Relaxed point defects in SnTe (Pnma)

Each is one defect in a periodic cell, named by the atoms that it adds and removes. Nearby atoms may have rearranged, and its site needn't be the most stable one. Unless it was free, the lattice is the bulk crystal's, which may come from another functional.

Na in place of one Sn atom (NaSn23Te24, charge -1), relaxed in r2SCAN+rVV10:
48
Lattice="0 0 9.4955 12.2558 0 0 0 13.2858 0" pbc="T T T"
Te 4.39 5.47 0.039
Te 4.457 1.074 0.078
Te 4.433 9.917 0.05
Na 1.342 1.078 0.354
Sn 1.516 9.977 0.429
Sn 1.467 5.511 0.508
Sn 7.494 1.14 1.887
Sn 7.577 5.559 1.973
Sn 7.57 9.972 1.957
Te 10.497 1.146 2.25
Te 10.509 5.578 2.313
Te 10.508 10.006 2.305
Te 1.745 7.722 2.45
Te 1.679 3.315 2.518
Te 1.705 12.073 2.478
Sn 4.577 12.163 2.741
Sn 4.583 3.325 2.774
Sn 4.672 7.761 2.811
Sn 10.806 3.299 4.268
Sn 10.804 7.766 4.314
Sn 10.824 12.217 4.267
Te 7.877 3.354 4.705
Te 7.876 7.8 4.716
Te 7.893 12.233 4.714
Te 4.43 1.048 4.764
Te 4.438 5.499 4.812
Te 4.42 9.914 4.808
Sn 1.521 1.102 5.138
Sn 1.51 5.468 5.094
Sn 1.481 9.994 5.192
Sn 7.605 1.113 6.716
Sn 7.582 5.544 6.696
Sn 7.582 10 6.704
Te 10.519 5.58 7.037
Te 10.521 10 7.041
Te 10.531 1.151 7.093
Te 1.771 3.263 7.153
Te 1.721 7.697 7.198
Te 1.756 12.187 7.244
Sn 4.61 7.736 7.52
Sn 4.683 3.273 7.567
Sn 4.706 12.235 7.6
Sn 10.816 7.758 9.04
Sn 10.789 3.375 9.066
Sn 10.783 12.141 9.071
Te 7.884 3.399 9.449
Te 7.873 12.205 9.44
Te 7.881 7.791 9.464

Na in place of one Sn atom (NaSn23Te24, charge +1), relaxed in r2SCAN+rVV10:
48
Lattice="0 0 9.4955 12.2558 0 0 0 13.2858 0" pbc="T T T"
Te 4.503 9.819 0.003
Na 0.859 1.434 0.093
Sn 1.618 10.026 0.199
Te 3.991 0.825 0.322
Sn 1.417 5.571 0.596
Sn 7.675 1.09 2
Sn 7.562 5.536 1.988
Sn 7.694 9.96 1.984
Te 2.274 12.48 1.95
Te 10.594 1.122 2.311
Te 10.503 5.55 2.291
Te 10.618 10.038 2.284
Te 1.796 7.807 2.488
Te 1.747 3.329 2.553
Sn 4.669 3.243 2.771
Sn 4.723 7.739 2.938
Sn 5.076 12.105 3.003
Sn 10.763 3.303 4.324
Sn 10.805 7.756 4.256
Sn 10.856 12.176 4.337
Te 7.846 3.364 4.724
Te 7.871 7.788 4.703
Te 4.479 1.06 4.808
Te 7.926 12.2 4.76
Te 4.429 5.379 4.914
Sn 1.479 5.504 4.909
Te 4.384 9.908 4.905
Sn 1.545 1.073 5.053
Sn 1.42 9.987 5.298
Sn 7.585 1.106 6.742
Sn 7.59 5.564 6.719
Sn 7.629 9.932 6.731
Te 1.561 3.275 7.026
Te 10.56 9.983 7.046
Te 10.509 1.169 7.059
Te 10.5 5.591 7.052
Te 1.718 7.718 7.155
Te 1.749 12.172 7.293
Sn 4.634 7.685 7.447
Sn 4.397 3.362 7.505
Sn 4.704 12.137 7.669
Sn 10.722 12.156 9.043
Sn 10.589 3.422 9.062
Sn 10.806 7.733 9.088
Te 7.71 3.339 9.471
Te 4.323 5.495 9.482
Te 7.876 7.791 9.482
Te 7.826 12.219 9.452
